Relaxed surfaces of Y4C2I5 (C2/m)

Miller indices refer to the conventional cell with roughly a = 19.8 Å, b = 3.9 Å, c = 8.6 Å, beta = 103.1°. A slab's termination, or an adsorbate's site, needn't be the most stable one. Unless it was free, the lattice is the bulk crystal's, which may come from another functional.

A (11-2) slab (8 C, 20 I and 16 Y atoms), relaxed in r2SCAN+rVV10:
44
Lattice="9.8906 0 0 3.4145 11.0011 0 0 0 24.6462" pbc="T T F"
I 4.254 4.544 6.95
I 8.552 6.215 7.321
I 6.877 0.804 7.738
I 6.391 9.881 7.774
Y 11.667 6.082 7.89
I 0.771 2.32 7.998
Y 5.15 7.127 8.158
Y 9.599 8.934 8.233
C 3.145 7.922 8.319
C 11.683 8.357 8.322
Y 13.044 10.434 8.576
I 7.689 3.433 10.623
I 3.829 1.547 10.654
I 11.458 5.072 10.778
Y 12.437 8.245 10.758
Y 6.963 0.49 10.922
Y 6.011 9.755 11.004
C 3.92 10.368 10.969
C 12.449 10.786 10.976
I 5.372 6.746 11.067
I 9.127 8.62 11.146
Y 10.434 1.902 11.187
I 4.623 4.062 13.5
Y 13.207 10.779 13.459
Y 7.739 2.927 13.642
I 8.378 5.936 13.579
Y 3.372 1.19 13.724
C 1.301 1.896 13.67
C 9.83 2.313 13.677
Y 11.204 4.436 13.889
I 12.183 7.61 13.868
I 6.507 0.133 13.992
I 6.061 9.249 14.023
Y 0.706 2.247 16.071
C 2.067 4.324 16.325
C 10.605 4.76 16.327
Y 4.151 3.748 16.413
Y 8.6 5.554 16.488
I 12.979 10.361 16.648
Y 2.083 6.6 16.756
I 3.459 0.877 16.909
I 7.359 2.801 16.872
I 5.198 6.466 17.325
I 9.496 8.137 17.696

A (31-2) slab (8 C, 20 I and 16 Y atoms), relaxed in r2SCAN+rVV10:
44
Lattice="11.3297 0 0 5.6761 10.0231 0 0 0 25.677" pbc="T T F"
I 6.991 9.694 6.804
I 4.624 4.264 7.51
Y 3.012 1.801 8.029
Y 10.911 1.404 8.674
I 14.862 7.998 8.728
C 12.703 2.878 8.853
I 7.928 2.158 9.098
C 11.54 3.548 9.301
Y 13.41 5.254 9.275
I 10.958 7.229 9.377
Y 9.702 4.538 9.857
I 6.932 6.24 10.22
I 4.011 0.884 10.635
Y 5.239 3.706 10.627
C 3.424 4.688 11.323
I 11.295 0.029 11.378
Y 12.912 2.932 11.354
C 13.574 5.342 11.781
Y 4.066 7.117 11.775
I 13.023 9.178 12.25
Y 11.773 6.416 12.401
I 10.018 3.84 12.731
I 9.009 8.085 12.946
Y 7.254 5.509 13.276
I 6.004 2.747 13.427
Y 3.631 4.808 13.902
C 5.454 6.583 13.896
I 2.056 1.873 14.299
Y 6.116 8.993 14.323
C 4.274 7.237 14.354
I 9.34 1.018 15.042
Y 13.789 8.22 15.05
I 12.096 5.685 15.457
Y 9.326 7.387 15.82
I 8.07 4.696 16.3
Y 5.617 6.672 16.402
C 7.487 8.377 16.376
I 11.1 9.767 16.578
C 6.325 9.047 16.824
I 4.165 3.927 16.949
Y 2.44 0.498 17.003
Y 10.339 0.1 17.648
I 14.403 7.661 18.167
I 12.037 2.231 18.873

A (112) slab (8 C, 20 I and 16 Y atoms), relaxed in r2SCAN+rVV10:
44
Lattice="9.8906 0 0 0.327 11.5141 0 0 0 25.6158" pbc="T T F"
I 7.024 5.776 6.755
I 6.567 11.412 7.493
Y 6.693 8.479 7.985
I 2.492 5.642 8.523
Y 9.419 6.363 8.583
I 9.245 2.448 8.705
C 8.628 8.537 8.858
C 9.97 8.501 9.315
Y 9.254 10.917 9.277
I 2.632 11.276 9.465
Y 2.149 8.305 9.891
I 5.404 2.715 10.198
I 5.335 8.12 10.598
Y 5.785 11.224 10.597
I 8.454 5.347 11.324
C 7.841 11.109 11.318
Y 8.563 8.668 11.379
Y 8.155 2.023 11.714
C 9.194 11.089 11.769
I 1.506 2.602 12.208
Y 1.375 11.081 12.472
I 1.495 8.011 12.746
I 4.536 5.359 12.87
Y 4.656 2.29 13.144
I 4.526 10.768 13.407
C 6.728 2.281 13.847
Y 7.766 11.347 13.902
Y 7.359 4.702 14.237
C 8.081 2.262 14.298
I 7.468 8.023 14.292
Y 0.246 2.147 15.019
I 0.696 5.251 15.017
I 0.627 10.656 15.418
Y 3.883 5.066 15.724
I 3.399 2.094 16.151
Y 6.667 2.454 16.338
C 5.951 4.869 16.301
C 7.293 4.834 16.758
I 6.677 10.923 16.911
Y 6.503 7.007 17.033
I 3.539 7.728 17.093
Y 9.229 4.892 17.631
I 9.355 1.958 18.123
I 8.898 7.594 18.86

A (40-1) slab (6 C, 15 I and 12 Y atoms), relaxed in r2SCAN+rVV10 with the first 22 atoms held:
33
Lattice="3.9075 0 0 1.9538 17.505 0 0 0 32.362" pbc="T T F"
I 1.954 3.796 12.216
C 3.908 11.057 12.212
Y 1.954 9.349 12.446
I 1.954 14.31 12.991
Y 3.908 2.005 13.771
I 3.908 7.124 13.898
Y 3.908 12.243 14.024
I 3.908 17.444 14.804
Y 1.954 4.899 15.35
C 3.908 3.192 15.584
I 1.954 10.453 15.579
C 3.908 3.933 16.778
I 3.908 14.176 16.783
Y 1.954 2.225 17.012
I 1.954 7.186 17.558
Y 1.954 12.386 18.338
I 0 0 18.464
Y 3.908 5.119 18.591
I 3.908 10.319 19.371
Y 3.908 15.28 19.916
I 1.954 3.329 20.146
C 1.954 13.572 20.15
I 1.954 11.292 7.778
Y 3.908 9.3 9.157
I 1.954 7.118 9.97
Y 1.954 11.96 10.88
C 3.908 10.317 11.021
C 1.954 14.355 21.318
Y 3.908 12.581 21.634
I 1.954 0.095 22.23
I 1.954 10.659 22.973
Y 1.954 15.48 23.151
I 3.908 13.883 24.794

A (601) slab (8 C, 20 I and 16 Y atoms), relaxed in r2SCAN+rVV10 with the first 25 atoms held:
44
Lattice="3.9075 0 0 1.9538 29.146 0 0 0 30.9157" pbc="T T F"
C 3.908 27.781 12.006
I 1.954 2.875 12.715
I 3.908 13.71 13.135
C 1.954 7.116 13.425
Y 3.908 5.396 13.556
I 1.954 24.768 13.626
Y 1.954 15.803 14.112
Y 3.908 27.099 14.061
I 3.908 18.134 14.548
Y 3.908 8.36 14.617
C 1.954 6.64 14.748
I 3.908 0.047 15.038
I 1.954 10.881 15.458
I 3.908 21.715 15.877
C 1.954 15.121 16.168
Y 3.908 13.401 16.298
I 3.908 3.627 16.368
Y 1.954 5.958 16.804
Y 1.954 23.809 16.854
I 3.908 26.14 17.29
Y 3.908 16.365 17.36
C 1.954 14.646 17.491
I 3.908 8.052 17.781
I 1.954 18.886 18.2
C 1.954 23.127 18.91
I 1.954 26.995 7.462
Y 3.908 28.963 8.655
I 3.908 2.1 9.038
I 3.908 24.283 10.021
I 3.908 5.794 10.28
C 3.908 28.269 10.686
Y 1.954 26.502 10.773
Y 1.954 7.815 11.406
I 3.908 10.096 11.764
Y 3.908 0.36 11.853
Y 3.908 21.36 19.072
I 3.908 11.678 19.167
Y 1.954 13.964 19.515
Y 3.908 24.284 19.995
C 1.954 22.652 20.231
I 3.908 15.998 20.639
I 3.908 19.752 22.018
Y 1.954 22.063 22.274
I 3.908 24.314 23.157

A (60-1) slab (8 C, 20 I and 16 Y atoms), relaxed in r2SCAN+rVV10 with the first 31 atoms held:
44
Lattice="3.9075 0 0 1.9538 25.049 0 0 0 32.5846" pbc="T T F"
Y 3.908 10.665 12.044
Y 1.954 18.127 12.079
C 3.908 19.849 12.161
I 1.954 8.444 12.683
I 3.908 15.675 13.101
I 1.954 22.905 13.52
I 1.954 4.871 14.032
C 3.908 11.501 14.042
Y 1.954 13.222 14.123
Y 3.908 20.685 14.159
Y 3.908 2.827 15.235
Y 1.954 10.29 15.27
C 3.908 12.011 15.352
I 1.954 18.641 15.361
I 1.954 0.607 15.874
I 3.908 7.837 16.292
I 1.954 15.068 16.711
C 3.908 3.663 17.233
I 3.908 22.083 17.223
Y 1.954 5.385 17.315
Y 3.908 12.847 17.35
Y 1.954 20.039 18.426
Y 1.954 2.453 18.461
C 3.908 4.174 18.543
I 1.954 10.804 18.552
I 3.908 17.819 19.065
I 0 0 19.483
I 1.954 7.23 19.902
C 1.954 20.875 20.424
Y 3.908 5.01 20.541
Y 3.908 22.596 20.506
I 1.954 20.876 7.841
Y 3.908 18.668 8.839
I 1.954 16.373 9.251
I 1.954 12.632 10.805
C 3.908 19.338 10.855
Y 1.954 20.978 11.013
Y 3.908 19.634 21.705
C 1.954 21.435 21.714
I 1.954 3.056 21.774
I 1.954 17.503 22.68
I 3.908 24.475 23.192
Y 1.954 22.217 23.716
I 3.908 20.356 25.054

A (20-1) slab (4 C, 10 I and 8 Y atoms), relaxed in r2SCAN+rVV10 with the first 7 atoms held:
22
Lattice="3.9075 0 0 1.9538 11.3406 0 0 0 29.7945" pbc="T T F"
Y 1.954 1.452 12.672
Y 3.908 4.736 12.952
I 3.908 7.617 14.698
I 0 0 14.897
I 1.954 3.724 15.096
Y 1.954 6.604 16.843
Y 3.908 9.889 17.123
I 1.954 0.788 7.656
I 3.908 4.454 8.033
Y 1.954 11.309 9.79
Y 1.954 3.232 10.022
C 3.908 1.73 11.028
I 1.954 6.224 11.189
I 3.908 9.783 11.52
C 3.908 2.903 11.803
C 1.954 8.429 17.981
I 1.954 1.556 18.437
C 1.954 9.572 18.8
I 3.908 5.189 18.852
Y 3.908 8.169 19.616
Y 1.954 11.262 20.091
I 3.908 10.032 22.178

A (111) slab (16 C, 40 I and 32 Y atoms), relaxed in r2SCAN+rVV10 with the first 34 atoms held:
88
Lattice="9.8906 0 0 2.1977 18.5114 0 0 0 28.9475" pbc="T T F"
Y 6.545 7.574 11.978
Y 7.644 16.83 11.978
C 8.609 7.31 12.58
C 9.708 16.566 12.58
I 5.333 1.257 12.69
I 6.432 10.513 12.69
I 2.242 3.967 12.845
I 3.341 13.223 12.845
C 9.956 7.169 12.956
C 11.055 16.425 12.956
Y 2.129 6.905 13.558
Y 3.228 16.161 13.558
Y 8.125 0.255 13.833
Y 9.223 9.511 13.833
I 1.491 0.565 14.412
I 2.59 9.821 14.412
I 8.347 3.483 14.474
I 5.312 6.4 14.536
I 9.446 12.738 14.474
I 6.411 15.656 14.536
Y 8.569 6.71 15.114
Y 9.668 15.966 15.114
Y 4.674 0.06 15.39
Y 5.773 9.316 15.39
C 7.837 9.051 15.991
C 8.936 18.307 15.991
I 4.561 2.998 16.102
I 5.66 12.254 16.102
I 1.47 5.708 16.257
I 2.569 14.964 16.257
C 9.184 8.911 16.368
C 10.283 18.166 16.368
Y 1.357 8.647 16.97
Y 2.456 17.902 16.97
I 7.66 3.555 6.637
I 8.76 12.847 6.71
I 0.064 0.181 7.771
I 3.188 2.995 8.109
I 4.218 12.148 8.268
Y 11.197 12.987 8.546
Y 10.057 3.415 8.581
Y 7.343 5.725 8.631
Y 8.483 15.173 8.608
I 7.279 8.705 9.078
I 8.266 18.091 9.156
C 9.294 5.517 9.435
C 10.434 14.973 9.431
C 0.763 5.387 9.79
C 1.9 14.816 9.809
Y 2.857 5.091 10.2
Y 3.986 14.446 10.238
Y 11.116 17.111 10.437
Y 9.973 7.674 10.508
I 3.344 8.056 10.803
I 10.295 10.977 10.786
I 4.507 17.361 10.915
I 7.149 13.885 10.97
I 9.106 1.813 11.119
I 6.003 4.62 11.06
Y 10.41 14.266 11.846
Y 9.288 4.944 11.873
Y 7.383 1.955 17.101
Y 8.505 11.277 17.075
I 8.687 14.408 17.828
I 1.899 11.601 17.888
I 0.753 2.336 17.978
I 5.592 17.372 18.033
I 4.558 8.165 18.145
I 7.497 5.244 18.161
Y 7.82 8.546 18.439
Y 8.874 17.621 18.51
Y 3.916 1.775 18.71
Y 5.045 11.13 18.747
C 6.002 1.405 19.138
C 7.139 10.834 19.157
C 7.359 1.248 19.517
C 8.499 10.704 19.512
I 11.724 16.642 19.791
I 10.513 7.515 19.87
Y 9.309 1.047 20.339
Y 10.45 10.496 20.317
Y 6.596 3.234 20.402
Y 7.736 12.805 20.366
I 3.684 4.073 20.68
I 4.714 13.226 20.838
I 7.838 16.04 21.177
I 9.032 3.374 22.237
I 10.133 12.666 22.31
